Relaxed structures: Ba2SrSb2

Films of Ba2SrSb2 were cut with (10-10), (11-20) or (10-11) faces. Each has the bulk's composition, and bare surfaces. Indices refer to the conventional cell of the ordered crystal (P-3m1). The in-plane lattice was held at the bulk's, and all atoms relaxed.

The (10-10) surface of Ba2SrSb2 (P-3m1), 9.9 Å film, relaxed in r2SCAN (VASP):
10
Lattice="5.799 0 0 0 7.3963 0 0 0 21.2693" pbc="T T F"
Ba 0 2.412 6.455
Sb 0 5.941 6.579
Sr 2.899 6.817 8.081
Sb 0 1.544 9.669
Ba 0 5.215 10.005
Ba 2.899 2.181 11.264
Sb 2.899 5.852 11.6
Sr 0 0.579 13.188
Sb 2.899 1.455 14.691
Ba 2.899 4.984 14.814

The (10-10) surface of Ba2SrSb2 (P-3m1), 9.9 Å film, relaxed in PBEsol (VASP):
10
Lattice="5.7291 0 0 0 7.2191 0 0 0 21.2693" pbc="T T F"
Ba 0 2.333 6.504
Sb 0 5.855 6.633
Sr 2.865 6.685 8.145
Sb 0 1.47 9.682
Ba 0 5.079 10.004
Ba 2.865 2.14 11.265
Sb 2.865 5.749 11.587
Sr 0 0.534 13.125
Sb 2.865 1.365 14.636
Ba 2.865 4.886 14.765

The (11-20) surface of Ba2SrSb2 (P-3m1), 8.6 Å film, relaxed in r2SCAN (VASP):
15
Lattice="7.3963 0 0 0 10.0441 0 0 0 18.7291" pbc="T T F"
Ba 5.369 1.433 6.172
Ba 2.028 8.611 6.172
Sb 1.554 1.885 6.4
Sb 5.842 8.159 6.4
Sr 0 5.022 7.029
Sr 0 0 9.365
Sb 5.891 3.2 9.365
Ba 2.489 3.266 9.365
Sb 1.506 6.844 9.365
Ba 4.907 6.778 9.365
Sr 0 5.022 11.7
Sb 1.554 1.885 12.329
Sb 5.842 8.159 12.329
Ba 5.369 1.433 12.558
Ba 2.028 8.611 12.558

The (11-20) surface of Ba2SrSb2 (P-3m1), 8.6 Å film, relaxed in PBEsol (VASP):
15
Lattice="7.2191 0 0 0 9.9231 0 0 0 18.7291" pbc="T T F"
Ba 5.222 1.43 6.227
Ba 1.997 8.493 6.227
Sb 1.507 1.847 6.447
Sb 5.712 8.076 6.447
Sr 0 4.962 7.028
Sr 0 0 9.365
Ba 2.41 3.244 9.365
Sb 5.777 3.16 9.365
Ba 4.809 6.679 9.365
Sb 1.442 6.763 9.365
Sr 0 4.962 11.701
Sb 1.507 1.847 12.282
Sb 5.712 8.076 12.282
Ba 5.222 1.43 12.502
Ba 1.997 8.493 12.502

The (10-11) surface of Ba2SrSb2 (P-3m1), 12.3 Å film, relaxed in r2SCAN (VASP):
15
Lattice="5.799 0 0 -2.8995 8.94 0 0 0 24.1597" pbc="T T F"
Ba 0 7.95 6.504
Sb 0 0.682 7.323
Sr 2.899 3.074 7.947
Sb 0 5.117 8.413
Ba 2.899 6.669 9.487
Ba 0 1.978 10.535
Sb 2.899 3.535 11.502
Sr 0 5.736 12.08
Sb 2.899 7.937 12.658
Ba 2.899 0.554 13.625
Ba 2.899 4.804 14.673
Sb 0 6.356 15.746
Sr 2.899 8.399 16.212
Sb 2.899 1.85 16.836
Ba 0 3.523 17.655

The (10-11) surface of Ba2SrSb2 (P-3m1), 12.3 Å film, relaxed in PBEsol (VASP):
15
Lattice="5.7291 0 0 -2.8645 8.7597 0 0 0 24.1597" pbc="T T F"
Ba 0 7.743 6.59
Sb 0 0.641 7.382
Sr 2.865 2.961 7.986
Sb 0 4.956 8.481
Ba 2.865 6.498 9.538
Ba 0 1.93 10.554
Sb 2.865 3.475 11.494
Sr 0 5.621 12.08
Sb 2.865 7.766 12.666
Ba 2.865 0.552 13.606
Ba 2.865 4.743 14.621
Sb 0 6.285 15.679
Sr 2.865 8.28 16.174
Sb 2.865 1.84 16.777
Ba 0 3.498 17.57
